Relaxed structures from a DFT study of interstitial H near the interface of SiO2 on Si(110)

They can include metastable forms and reference structures, such as a clean host or a free molecule. Learned potentials proposed many of the starting structures, and made any amorphous part.

A periodic cell (H13O146Si304, net moment 1 μB), relaxed in HSE06:
463
Lattice="10.8886 11.5491 0 -10.8886 11.5491 0 -0.1241 0.8352 31.0585" pbc="T T T"
H -1.39 16.187 0.036
Si -2.454 17.149 0.465
Si 1.511 4.08 0.556
Si -9.372 11.857 0.649
Si 1.514 11.857 0.643
Si 1.542 15.638 0.559
Si 2.842 6.034 0.699
Si -2.932 6.063 0.656
Si 1.429 7.894 0.695
Si -8.153 9.861 0.741
Si 2.73 9.854 0.737
Si -2.963 13.68 0.673
Si 7.933 13.686 0.653
Si 2.876 17.59 0.701
Si 1.449 19.442 0.695
Si -2.829 9.909 0.818
Si 8.092 9.894 0.799
Si -4.26 11.743 0.849
Si 6.632 11.727 0.848
Si -7.979 13.748 0.803
Si 2.92 13.737 0.8
Si -4.201 8.015 0.876
Si 6.717 7.992 0.852
Si -4.204 15.659 0.881
Si 6.677 15.66 0.873
Si 0.015 0.294 2.513
Si -1.384 2.191 2.458
Si 0.021 4.11 2.451
Si -1.373 6.035 2.465
Si 0.012 11.85 2.51
Si -1.376 13.763 2.461
Si 0.034 15.686 2.461
Si -1.364 17.626 2.528
Si -0.015 7.958 2.566
Si -1.35 9.911 2.629
Si 0.016 19.518 2.579
Si -1.34 21.452 2.629
Si 4.064 6.029 2.708
Si -6.888 9.875 2.725
Si 4.007 9.862 2.711
Si 4.079 17.582 2.718
Si -5.501 7.986 2.795
Si 5.395 7.962 2.768
Si -5.541 11.792 2.778
Si 5.358 11.777 2.782
Si 4.072 13.739 2.812
Si -6.816 13.76 2.81
Si -5.474 15.68 2.805
Si 5.408 15.66 2.805
Si 1.289 4.12 4.481
Si -2.698 6.038 4.471
Si 1.296 7.958 4.539
Si -9.588 11.826 4.519
Si 1.301 11.822 4.513
Si -2.697 13.746 4.466
Si 8.186 13.738 4.465
Si 1.299 15.664 4.488
Si -2.702 17.604 4.499
Si 2.651 6.039 4.566
Si -4.053 7.968 4.613
Si 6.824 7.971 4.607
Si -8.245 9.893 4.606
Si -2.705 9.899 4.565
Si 2.64 9.885 4.591
Si 8.185 9.893 4.562
Si -4.064 11.82 4.585
Si 6.826 11.811 4.591
Si 2.645 13.744 4.631
Si -8.247 13.752 4.627
Si -4.043 15.674 4.619
Si 6.842 15.666 4.616
Si 2.66 17.584 4.572
Si 1.313 19.51 4.555
Si -1.385 2.19 6.426
Si -0.037 4.121 6.43
Si -1.387 6.046 6.434
Si -1.383 13.742 6.427
Si -0.032 15.67 6.433
Si -1.384 17.596 6.45
Si -0.03 0.27 6.461
Si 4.059 6.04 6.463
Si -5.459 7.967 6.5
Si -0.033 7.965 6.477
Si 5.42 7.97 6.494
Si -6.823 9.898 6.485
Si -1.378 9.894 6.495
Si 4.055 9.896 6.48
Si -5.458 11.826 6.484
Si -0.029 11.819 6.459
Si 5.428 11.818 6.486
Si 4.065 13.745 6.501
Si -6.827 13.75 6.499
Si -5.455 15.67 6.498
Si 5.435 15.667 6.499
Si 4.065 17.589 6.468
Si -0.028 19.513 6.484
Si -1.376 21.44 6.493
Si 1.34 4.121 8.354
Si -2.754 6.047 8.36
Si 2.706 6.043 8.385
Si -4.113 7.97 8.425
Si 1.348 7.968 8.389
Si 6.772 7.97 8.418
Si -8.177 9.895 8.411
Si -2.755 9.894 8.401
Si 2.705 9.895 8.409
Si 8.134 9.892 8.399
Si -9.54 11.819 8.379
Si -4.11 11.822 8.405
Si 1.347 11.821 8.379
Si 6.778 11.818 8.405
Si -8.186 13.747 8.408
Si -2.75 13.745 8.355
Si 2.704 13.746 8.409
Si 8.137 13.742 8.354
Si -4.109 15.67 8.414
Si 1.342 15.671 8.357
Si 6.781 15.668 8.414
Si -2.754 17.597 8.369
Si 2.709 17.592 8.389
Si 1.353 19.518 8.394
Si -1.382 2.193 10.271
Si -0.027 4.124 10.273
Si 4.061 6.048 10.31
Si -1.384 6.052 10.274
Si -0.016 7.971 10.312
Si 5.421 7.972 10.346
Si -6.827 9.895 10.342
Si -1.377 9.893 10.307
Si 4.059 9.894 10.339
Si -10.91 11.817 10.297
Si -5.471 11.82 10.323
Si -0.022 11.819 10.297
Si 5.417 11.818 10.323
Si -6.831 13.745 10.327
Si -1.382 13.745 10.272
Si 4.058 13.745 10.328
Si -5.471 15.67 10.328
Si -0.026 15.675 10.276
Si 5.419 15.67 10.329
Si -1.383 17.602 10.281
Si 4.063 17.596 10.313
Si -0.014 19.52 10.315
Si -1.377 21.44 10.306
Si -5.467 7.972 10.351
Si 1.332 4.13 12.198
Si -2.742 6.053 12.196
Si 2.698 6.051 12.222
Si 1.337 7.974 12.249
Si -2.729 9.894 12.23
Si 8.159 9.893 12.229
Si -9.557 11.811 12.229
Si -4.097 11.809 12.228
Si 1.331 11.812 12.228
Si 6.791 11.808 12.227
Si -8.211 13.744 12.227
Si -2.747 13.743 12.191
Si 2.678 13.744 12.228
Si 8.142 13.741 12.19
Si -4.1 15.674 12.233
Si 1.332 15.68 12.201
Si 6.79 15.673 12.233
Si -2.743 17.602 12.201
Si 2.699 17.6 12.224
Si -4.1 7.982 12.272
Si 6.787 7.982 12.269
Si -8.189 9.897 12.267
Si 2.699 9.896 12.265
Si 1.338 19.524 12.252
Si -1.365 2.19 14.085
Si -0.027 4.123 14.115
Si -1.387 6.059 14.11
Si 4.083 6.069 14.123
Si -5.469 11.82 14.139
Si 5.419 11.819 14.137
Si -6.818 13.73 14.114
Si -1.365 13.74 14.085
Si 4.071 13.731 14.114
Si -5.48 15.661 14.139
Si -0.027 15.673 14.118
Si 5.41 15.661 14.14
Si -1.388 17.609 14.115
Si 4.084 17.617 14.125
Si -5.47 7.993 14.202
Si -0.019 7.974 14.181
Si 5.417 7.993 14.2
Si -6.849 9.901 14.214
Si -1.389 9.888 14.163
Si 4.039 9.901 14.213
Si -0.023 11.814 14.153
Si -0.019 19.523 14.183
Si -1.389 21.437 14.163
Si -0.023 23.362 14.154
Si 1.463 4.104 15.939
Si 1.463 15.655 15.942
Si -2.818 6.053 15.969
Si 2.715 6.066 16.016
Si -2.814 9.902 16.041
Si 8.075 9.903 16.04
Si -4.103 11.852 16.044
Si 6.785 11.852 16.042
Si -2.679 13.748 16.011
Si 8.21 13.747 16.011
Si -4.101 15.641 16.036
Si 6.789 15.641 16.037
Si -2.819 17.603 15.974
Si 2.717 17.616 16.019
Si 1.298 7.966 16.145
Si -9.561 11.847 16.09
Si 1.327 11.848 16.088
Si -8.116 13.713 16.052
Si 2.773 13.714 16.052
Si 1.299 19.515 16.147
Si -4.186 7.985 16.186
Si 6.701 7.987 16.185
Si -8.221 9.897 16.162
Si 2.666 9.898 16.161
Si 0.175 4.194 17.836
Si -1.387 5.937 17.784
Si 0.174 15.745 17.839
Si -1.389 17.487 17.789
Si -1.251 2.331 17.906
Si -1.474 9.967 17.942
Si -1.251 13.881 17.906
Si -1.474 21.516 17.942
Si 4.032 5.976 17.951
Si -0.217 7.963 17.988
Si -5.431 11.793 17.986
Si -0.048 11.824 18.017
Si 5.456 11.794 17.983
Si -6.762 13.729 17.99
Si 4.126 13.73 17.99
Si -5.427 15.654 17.988
Si 5.464 15.655 17.99
Si 4.034 17.525 17.955
Si -0.217 19.513 17.989
Si -0.046 23.373 18.02
Si 5.269 7.94 18.149
Si -6.904 9.977 18.148
Si 3.98 9.981 18.148
Si -5.613 7.937 18.154
O -2.299 5.509 19.096
O -2.29 14.308 19.114
O 8.6 14.309 19.115
O -2.296 17.057 19.104
H -7.664 13.739 19.178
H 3.224 13.74 19.178
O 0.994 4.338 19.273
O 3.101 5.915 19.302
O -2.348 10.108 19.338
O 8.536 10.103 19.335
O -4.467 11.697 19.317
O 6.424 11.702 19.311
O 0.993 15.889 19.277
O 3.103 17.464 19.305
O -10.032 11.617 19.381
O 0.853 11.616 19.378
O -4.512 15.674 19.365
O 6.379 15.673 19.369
O -7.764 10.302 19.529
O 3.123 10.308 19.531
O -4.818 7.672 19.59
O 6.062 7.674 19.586
Si -2.926 4.137 19.686
Si -2.929 15.684 19.687
Si 1.9 5.323 20.191
Si -3.458 10.848 20.243
Si 7.428 10.849 20.238
Si 1.899 16.876 20.193
Si 0.282 7.921 20.271
Si -9.128 10.671 20.338
Si 1.754 10.671 20.337
Si 0.282 19.476 20.271
O 1.058 9.269 20.72
O 1.058 20.823 20.725
O 1.043 6.568 20.757
O 1.043 18.122 20.757
H -1.036 7.941 20.929
H -1.034 19.493 20.932
Si -4.781 8.185 21.117
Si 6.098 8.19 21.111
O -4.217 9.698 21.085
O 6.661 9.703 21.079
O -2.583 4.131 21.238
O -2.596 15.669 21.242
O -2.812 11.892 21.293
O 8.078 11.889 21.287
O 2.481 4.506 21.442
O 2.477 16.064 21.45
O -8.955 11.464 21.723
O 1.913 11.463 21.726
O -6.256 8.229 21.795
O 4.624 8.235 21.791
O -3.909 7.207 22.089
O -3.915 18.76 22.078
O 3.05 13.647 22.34
O -5.957 15.51 22.337
O 4.926 15.505 22.334
O -7.824 13.649 22.36
Si -7.551 15.232 22.507
Si 3.332 15.227 22.504
Si -2.169 4.598 22.705
Si -2.174 16.148 22.702
O -1.709 6.156 22.792
Si -3.2 12.376 22.786
Si 7.691 12.376 22.779
O -4.293 13.555 22.787
O 6.602 13.558 22.776
O -1.713 17.707 22.771
Si -8.829 12.523 22.934
Si 2.047 12.529 22.93
O -0.945 3.709 23.24
O -0.947 15.266 23.24
Si -2.793 7.262 23.28
Si -2.791 18.819 23.26
O 0.686 1.68 23.42
Si -6.439 8.34 23.4
Si 4.444 8.348 23.396
O -2.472 8.853 23.449
O 0.679 13.238 23.43
Si -4.821 14.96 23.364
Si 6.068 14.96 23.357
O -2.475 20.411 23.431
O -3.543 4.385 23.554
O -3.879 11.151 23.555
O 7.005 11.156 23.551
O -1.876 12.822 23.567
O 9.017 12.815 23.559
O -3.542 15.932 23.562
O -7.67 9.293 23.769
O 3.217 9.304 23.773
Si -0.697 2.283 23.964
O 2.928 4.059 24.036
O 4.094 6.881 24
O -5.06 8.909 24.044
O 5.826 8.913 24.035
Si -0.705 13.842 23.972
O 2.925 15.585 24.038
O 4.102 18.42 24.002
Si -3.656 9.707 24.193
Si 7.229 9.709 24.183
O -8.218 11.779 24.239
O 2.666 11.79 24.233
H 0.394 9.198 24.636
O 0.797 10.066 24.634
H 0.392 20.743 24.63
O 0.799 21.608 24.631
O -3.054 6.835 24.841
Si -8.494 10.27 24.76
Si 2.391 10.283 24.76
O -5.556 14.83 24.81
O 5.339 14.829 24.805
O -3.045 18.392 24.821
Si 3.888 15.336 25.324
Si -7.002 15.356 25.325
Si 3.588 6.704 25.531
Si 3.587 18.24 25.53
O -0.781 2.528 25.57
O 1.984 6.945 25.644
O -0.8 14.097 25.577
O 1.984 18.506 25.63
O -3.278 9.936 25.745
O 7.605 9.931 25.737
O -0.609 7.146 25.944
O -0.613 18.727 25.965
O -1.827 4.872 26.138
O 3.997 5.239 26.078
Si -2.086 6.465 26.089
O 3.976 16.77 26.078
Si -2.093 18.043 26.084
O -1.815 16.454 26.154
O -8 10.03 26.289
O 2.889 10.061 26.291
H -4.221 12.256 26.283
H 6.672 12.253 26.28
O -7.642 14.244 26.288
O 3.275 14.203 26.283
O -6.542 7.826 26.378
O 4.334 7.855 26.368
Si -1.423 3.431 26.749
Si 0.8 7.03 26.737
Si 0.808 18.584 26.734
Si -4.105 10.885 26.78
Si 6.789 10.883 26.778
Si -1.422 15.009 26.762
O -5.554 10.241 26.971
O 5.338 10.249 26.991
Si -6.807 9.264 27.07
Si 4.073 9.284 27.074
O -2.77 7.02 27.44
O 8.143 14.341 27.44
O -2.833 18.609 27.401
O -2.756 14.402 27.461
O -9.472 12.841 27.614
O 1.395 12.835 27.598
O 0.879 5.767 27.71
O 1.016 8.306 27.689
Si -8.214 13.84 27.73
Si 2.676 13.807 27.716
O 0.899 17.301 27.678
O 1.045 19.84 27.706
O -0.391 3.58 27.989
O -0.379 15.133 27.996
O -3.382 10.877 28.222
O 7.526 10.87 28.213
O -1.001 12.022 28.386
O 9.909 12.014 28.373
O 2.191 3.635 28.496
O -1.188 9.424 28.524
O 2.216 15.167 28.464
O -1.163 20.967 28.507
Si 0.805 4.454 28.619
O -7.018 8.89 28.633
O 3.847 8.908 28.638
O 3.771 13.023 28.615
O -7.087 13.081 28.607
Si 0.839 15.997 28.6
O -3.512 4.94 28.737
Si -3.48 6.536 28.801
O 5.778 7.052 28.772
Si -10.307 12.107 28.78
Si 0.566 12.111 28.776
Si 7.464 14.894 28.803
Si -3.408 14.955 28.838
O -3.402 16.561 28.833
Si -3.555 18.156 28.765
O -4.987 7.122 28.881
Si 0.372 9.174 28.871
O 1.13 10.602 28.947
Si -1.944 10.804 28.901
Si 8.966 10.795 28.884
O 5.948 14.373 28.896
O -4.947 14.494 28.914
Si 0.393 20.72 28.874
O 1.15 22.148 28.952
Si 4.715 7.942 29.611
Si -6.13 7.983 29.644
Si 4.81 13.588 29.713
Si -6.062 13.654 29.712
O -2.606 6.969 30.107
O -2.581 14.447 30.143
O 8.316 14.461 30.124
O -2.829 18.801 30.077
O 0.564 4.832 30.171
O -10.183 12.86 30.208
O 0.708 12.866 30.201
O 0.644 16.389 30.151
O 0.491 8.499 30.33
O 0.494 20.048 30.338
O 3.701 6.985 30.427
O 3.757 18.545 30.447
O -2.057 10.872 30.504
O 8.858 10.873 30.489
O -5.341 12.477 30.548
O 5.566 8.86 30.634
O 5.522 12.419 30.572
O -5.372 8.975 30.664
H -7.327 10.707 30.665
H 3.552 10.673 30.657
O -6.897 14.59 30.729
O 3.997 14.554 30.719
H -5.273 16.599 30.801
H 5.587 16.552 30.806

A periodic cell (H13O146Si304, charge -1), relaxed in HSE06:
463
Lattice="10.8886 11.5491 0 -10.8886 11.5491 0 -0.1241 0.8352 31.0585" pbc="T T T"
H -1.318 16.784 0.115
Si -2.605 17.519 0.461
Si 1.518 4.083 0.565
Si 1.506 15.643 0.577
Si 2.85 6.037 0.706
Si -2.935 6.076 0.666
Si 1.439 7.897 0.705
Si 2.749 9.852 0.747
Si -9.368 11.861 0.658
Si 1.525 11.852 0.655
Si -2.945 13.727 0.657
Si 7.926 13.691 0.662
Si 2.851 17.593 0.708
Si 1.409 19.434 0.723
Si 6.819 7.865 0.784
Si -8.175 9.85 0.764
Si -2.832 9.93 0.828
Si 8.047 9.87 0.794
Si -7.968 13.752 0.81
Si 2.905 13.752 0.81
Si -4.204 8.031 0.886
Si 6.635 11.73 0.853
Si -4.246 11.781 0.854
Si -4.099 15.747 0.868
Si 6.678 15.67 0.883
Si 0.006 0.28 2.513
Si -1.383 2.188 2.461
Si 0.022 4.108 2.454
Si -1.368 6.037 2.468
Si 0.019 11.848 2.517
Si -1.365 13.761 2.457
Si 0.005 15.707 2.479
Si -0.011 7.96 2.57
Si -1.346 9.912 2.635
Si -1.451 17.59 2.594
Si -0.036 19.469 2.607
Si -1.355 21.436 2.615
Si 4.108 6.042 2.697
Si 5.477 7.956 2.715
Si 4.053 9.837 2.706
Si -6.888 9.885 2.732
Si 4.066 17.585 2.721
Si -5.51 7.989 2.8
Si -5.533 11.801 2.782
Si 5.358 11.785 2.784
Si 4.068 13.743 2.817
Si -6.784 13.784 2.807
Si -5.42 15.695 2.776
Si 5.4 15.666 2.81
Si 1.303 4.127 4.477
Si -2.698 6.04 4.471
Si 2.675 6.042 4.548
Si 1.312 7.958 4.536
Si -9.582 11.832 4.512
Si 1.319 11.815 4.513
Si 8.185 13.739 4.467
Si -2.694 13.753 4.463
Si 1.289 15.668 4.487
Si -4.054 7.97 4.614
Si 6.83 7.964 4.615
Si -8.247 9.896 4.612
Si -2.705 9.902 4.568
Si 2.666 9.879 4.578
Si 8.188 9.889 4.561
Si -4.059 11.827 4.59
Si 6.828 11.808 4.592
Si -8.233 13.758 4.615
Si 2.642 13.752 4.637
Si -4.037 15.684 4.633
Si 6.842 15.668 4.616
Si -2.685 17.605 4.592
Si 2.65 17.589 4.577
Si 1.304 19.517 4.551
Si -1.38 2.194 6.424
Si -0.029 4.124 6.424
Si -1.382 6.048 6.431
Si -1.376 13.741 6.424
Si -0.029 15.673 6.444
Si -0.025 0.273 6.457
Si 4.064 6.041 6.46
Si -5.46 7.968 6.502
Si -0.024 7.966 6.472
Si 5.425 7.972 6.495
Si -6.821 9.902 6.488
Si -1.372 9.894 6.494
Si 4.059 9.894 6.482
Si -5.456 11.828 6.487
Si -0.02 11.818 6.454
Si 5.431 11.819 6.487
Si 4.067 13.745 6.503
Si -6.828 13.751 6.501
Si -5.455 15.667 6.501
Si 5.434 15.669 6.5
Si -1.376 17.598 6.518
Si 4.062 17.59 6.468
Si -0.022 19.517 6.494
Si -1.372 21.443 6.492
Si 1.342 4.123 8.353
Si -2.751 6.049 8.358
Si 2.709 6.044 8.381
Si -4.111 7.972 8.424
Si 1.351 7.969 8.388
Si 6.775 7.971 8.422
Si -8.174 9.898 8.416
Si -2.751 9.895 8.4
Si 2.707 9.897 8.408
Si 8.139 9.893 8.399
Si -9.54 11.821 8.38
Si -4.107 11.824 8.406
Si 1.349 11.822 8.379
Si 6.781 11.819 8.405
Si -8.186 13.747 8.409
Si -2.745 13.746 8.352
Si 2.708 13.746 8.413
Si 8.141 13.745 8.352
Si -4.106 15.669 8.418
Si 1.347 15.669 8.364
Si 6.784 15.67 8.413
Si -2.752 17.598 8.413
Si 2.71 17.594 8.392
Si 1.357 19.523 8.401
Si -1.381 2.195 10.27
Si -0.026 4.126 10.272
Si 4.064 6.048 10.308
Si -1.383 6.053 10.274
Si -0.015 7.972 10.311
Si 5.422 7.974 10.346
Si -6.824 9.897 10.346
Si -1.376 9.894 10.307
Si 4.061 9.895 10.338
Si -10.91 11.817 10.298
Si -5.468 11.822 10.324
Si -0.022 11.82 10.297
Si 5.42 11.818 10.322
Si -6.831 13.746 10.328
Si -1.381 13.746 10.27
Si 4.062 13.745 10.33
Si -5.47 15.67 10.33
Si -0.023 15.675 10.282
Si 5.421 15.671 10.328
Si -1.381 17.602 10.312
Si 4.065 17.598 10.314
Si -0.011 19.522 10.322
Si -1.376 21.441 10.308
Si -5.465 7.973 10.351
Si 1.332 4.131 12.197
Si -2.742 6.054 12.197
Si 2.699 6.051 12.219
Si 1.337 7.975 12.248
Si -2.729 9.895 12.23
Si 8.16 9.894 12.231
Si -9.557 11.812 12.23
Si -4.097 11.811 12.23
Si 1.332 11.813 12.227
Si 6.792 11.808 12.226
Si -8.211 13.744 12.228
Si -2.747 13.744 12.187
Si 2.68 13.745 12.229
Si 8.142 13.742 12.19
Si -4.1 15.675 12.236
Si 1.334 15.68 12.205
Si 6.791 15.674 12.234
Si -2.742 17.603 12.223
Si 2.7 17.601 12.225
Si -4.099 7.983 12.274
Si 6.788 7.982 12.27
Si -8.187 9.898 12.27
Si 2.699 9.898 12.262
Si 1.34 19.525 12.257
Si -1.366 2.19 14.086
Si -0.028 4.123 14.114
Si -1.387 6.06 14.111
Si 4.082 6.068 14.122
Si -5.469 11.82 14.14
Si -0.024 11.815 14.15
Si 5.419 11.82 14.135
Si -6.819 13.73 14.116
Si -1.364 13.741 14.078
Si 4.071 13.731 14.115
Si -5.481 15.661 14.141
Si -0.026 15.674 14.121
Si 5.41 15.662 14.14
Si -1.387 17.61 14.132
Si 4.084 17.618 14.127
Si -5.47 7.993 14.205
Si -0.02 7.975 14.18
Si 5.416 7.994 14.196
Si -6.849 9.902 14.219
Si -1.389 9.889 14.163
Si 4.038 9.902 14.21
Si -0.019 19.524 14.188
Si -1.389 21.437 14.165
Si -0.023 23.362 14.155
Si 1.46 4.104 15.939
Si 1.462 15.655 15.946
Si -2.818 6.053 15.972
Si 2.711 6.065 16.014
Si -2.814 9.902 16.041
Si 8.074 9.904 16.042
Si -4.102 11.853 16.044
Si 6.785 11.853 16.039
Si -2.677 13.748 16
Si 8.21 13.749 16.012
Si -4.102 15.64 16.037
Si 6.788 15.642 16.038
Si -2.821 17.602 15.987
Si 2.715 17.616 16.02
Si 1.296 7.966 16.145
Si -9.562 11.847 16.091
Si 1.324 11.849 16.084
Si -8.118 13.712 16.053
Si 2.771 13.715 16.052
Si -4.187 7.985 16.191
Si 6.699 7.988 16.178
Si -8.222 9.897 16.166
Si 2.663 9.9 16.154
Si 1.297 19.515 16.152
Si 0.174 4.194 17.837
Si -1.389 5.936 17.787
Si 0.173 15.742 17.843
Si -1.393 17.483 17.801
Si -1.252 2.331 17.908
Si 4.028 5.976 17.947
Si -1.477 9.966 17.943
Si -1.251 13.876 17.892
Si -1.478 21.517 17.945
Si -0.219 7.962 17.988
Si -5.43 11.794 17.985
Si -0.049 11.821 18.013
Si 5.455 11.799 17.977
Si -6.764 13.728 17.991
Si 4.123 13.732 17.989
Si -5.43 15.654 17.987
Si 5.462 15.656 17.989
Si 4.032 17.526 17.955
Si -0.221 19.512 17.993
Si -0.048 23.372 18.021
Si 5.26 7.945 18.129
Si 3.978 9.985 18.137
Si -5.616 7.938 18.159
Si -6.905 9.98 18.15
O -2.298 5.509 19.103
O -2.312 14.293 19.084
O 8.601 14.311 19.119
O -2.292 17.044 19.119
H -7.663 13.737 19.181
H 3.225 13.739 19.18
O 0.995 4.338 19.274
O 3.103 5.915 19.302
O -2.351 10.106 19.339
O 8.534 10.11 19.339
O -4.471 11.693 19.319
O 6.426 11.715 19.302
O 0.991 15.885 19.282
O 3.097 17.466 19.303
O -10.034 11.616 19.382
O 0.853 11.615 19.375
O -4.518 15.676 19.368
O 6.377 15.673 19.368
O -7.759 10.313 19.533
O 3.122 10.305 19.523
O -4.829 7.666 19.599
O 6.057 7.686 19.562
Si -2.929 4.137 19.69
Si -2.933 15.665 19.681
Si 1.901 5.324 20.191
Si -3.462 10.844 20.245
Si 7.422 10.858 20.235
Si 1.897 16.877 20.195
Si 0.28 7.921 20.269
Si -9.127 10.674 20.34
Si 1.756 10.669 20.331
Si 0.282 19.478 20.272
O 1.058 9.269 20.716
O 1.067 20.82 20.722
O 1.043 6.568 20.755
O 1.038 18.122 20.757
H -1.035 7.939 20.932
H -1.035 19.508 20.93
Si -4.789 8.181 21.125
Si 6.092 8.195 21.088
O -4.222 9.693 21.086
O 6.639 9.715 21.063
O -2.596 4.129 21.244
O -2.584 15.61 21.23
O -2.82 11.888 21.295
O 8.068 11.897 21.288
O 2.479 4.51 21.446
O 2.481 16.071 21.452
O -8.964 11.464 21.728
O 1.922 11.46 21.718
O -6.262 8.229 21.805
O 4.624 8.22 21.781
O -3.898 18.76 22.02
O -3.916 7.202 22.095
O 3.045 13.651 22.331
O -5.961 15.505 22.334
O 4.926 15.501 22.342
O -7.837 13.649 22.354
Si -7.556 15.23 22.51
Si 3.33 15.228 22.507
Si -2.177 4.593 22.711
Si -2.166 16.13 22.679
O -1.701 17.689 22.69
O -1.717 6.151 22.796
Si -3.208 12.371 22.789
Si 7.684 12.368 22.787
O -4.307 13.544 22.792
O 6.591 13.547 22.798
Si -8.837 12.526 22.937
Si 2.048 12.527 22.922
O -0.952 3.703 23.24
O -0.94 15.261 23.241
Si -2.766 18.81 23.192
Si -2.799 7.258 23.287
O 0.678 1.679 23.426
Si -6.447 8.341 23.411
Si 4.451 8.337 23.389
O 0.674 13.225 23.415
Si -4.822 14.959 23.36
Si 6.062 14.953 23.372
O -2.458 20.402 23.389
O -2.477 8.848 23.451
O 7.008 11.134 23.542
O -3.537 15.925 23.535
O -3.548 4.376 23.564
O -3.882 11.144 23.558
O -1.883 12.822 23.563
O 9.01 12.809 23.566
O -7.67 9.304 23.779
O 3.244 9.317 23.768
Si -0.706 2.28 23.973
O 2.927 4.05 24.04
O 4.076 6.874 23.987
O 5.849 8.878 24.011
Si -0.703 13.834 23.969
O 2.918 15.581 24.039
O 4.079 18.423 24.009
O -5.063 8.901 24.052
Si -3.66 9.701 24.2
Si 7.246 9.683 24.166
O -8.221 11.785 24.24
O 2.672 11.795 24.224
O 0.812 10.062 24.608
O 0.796 21.621 24.633
H 0.409 9.197 24.653
O -3.023 18.356 24.733
H 0.377 20.765 24.713
O -3.06 6.832 24.847
Si -8.497 10.279 24.771
Si 2.405 10.288 24.754
O -5.551 14.842 24.809
O 5.328 14.83 24.817
Si 3.875 15.336 25.333
Si -7 15.357 25.331
Si 3.577 6.707 25.524
Si 3.562 18.242 25.538
O -0.793 2.531 25.577
O 1.972 6.944 25.64
O -0.789 14.078 25.573
O 1.959 18.498 25.641
O -3.277 9.93 25.749
O 7.623 9.904 25.717
O -0.617 7.151 25.949
Si -2.118 18.015 26.031
O -0.639 18.717 25.972
O -1.83 4.876 26.147
O 3.988 5.244 26.074
Si -2.093 6.468 26.099
O -1.813 16.43 26.113
O 3.961 16.772 26.081
H 6.695 12.231 26.227
O 4.324 7.868 26.34
O -8.003 10.042 26.298
O 2.89 10.072 26.287
H -4.22 12.247 26.29
O -7.628 14.241 26.295
O 3.258 14.208 26.289
O -6.565 7.828 26.382
Si 0.794 7.031 26.741
Si 0.78 18.583 26.748
Si -1.429 3.434 26.762
Si -4.103 10.877 26.789
Si 6.805 10.869 26.75
Si -1.426 14.995 26.75
O -5.553 10.233 26.97
O 5.348 10.245 26.955
Si -6.815 9.266 27.079
Si 4.076 9.29 27.067
O -2.963 18.579 27.266
O -2.782 7.03 27.444
O 8.134 14.347 27.449
O -2.756 14.375 27.442
O -9.478 12.848 27.61
O 1.388 12.84 27.608
O 0.871 5.767 27.71
O 1.016 8.307 27.689
Si -8.214 13.839 27.735
Si 2.662 13.818 27.729
O 0.876 17.313 27.706
O 1.027 19.852 27.7
O -0.394 3.583 27.997
O -0.389 15.134 27.985
O -3.379 10.864 28.228
O 7.53 10.884 28.188
O -1.001 12.016 28.395
O 9.907 12.029 28.382
O 2.191 3.64 28.488
O -1.183 9.419 28.533
O 2.198 15.181 28.466
O -1.166 20.987 28.503
Si 0.806 4.457 28.624
O -7.022 8.897 28.642
O 3.847 8.921 28.625
O 3.763 13.042 28.625
O -7.1 13.071 28.619
Si 0.814 15.999 28.616
O -3.513 4.95 28.736
O 5.685 6.993 28.708
O -3.445 16.545 28.745
Si -3.631 18.14 28.666
Si -3.49 6.545 28.808
Si -10.308 12.114 28.784
Si 0.565 12.108 28.787
Si -3.417 14.949 28.812
Si 7.456 14.904 28.814
O -5 7.125 28.887
Si 0.38 9.173 28.878
O 1.135 10.601 28.944
Si -1.942 10.797 28.911
Si 8.957 10.809 28.891
O 5.936 14.392 28.903
O -4.948 14.458 28.896
Si 0.384 20.731 28.879
O 1.15 22.156 28.946
Si 4.704 7.928 29.597
Si -6.139 7.988 29.657
Si -6.066 13.649 29.717
Si 4.799 13.608 29.726
O -2.875 18.85 29.878
O -2.616 6.981 30.112
O -2.576 14.47 30.121
O 8.309 14.474 30.131
O 0.573 4.836 30.176
O -10.168 12.869 30.21
O 0.71 12.856 30.214
O 0.608 16.366 30.169
O 0.503 8.5 30.336
O 0.49 20.064 30.341
O 3.655 6.991 30.403
O -2.058 10.866 30.512
O 8.835 10.898 30.489
O 3.742 18.556 30.458
O 5.566 8.818 30.621
O 5.51 12.442 30.583
O -5.348 12.481 30.568
O -5.372 8.979 30.669
H -7.353 10.68 30.683
H 3.554 10.669 30.653
O -6.901 14.598 30.721
O 3.98 14.58 30.723
H -5.227 16.594 30.827
H 5.59 16.565 30.814
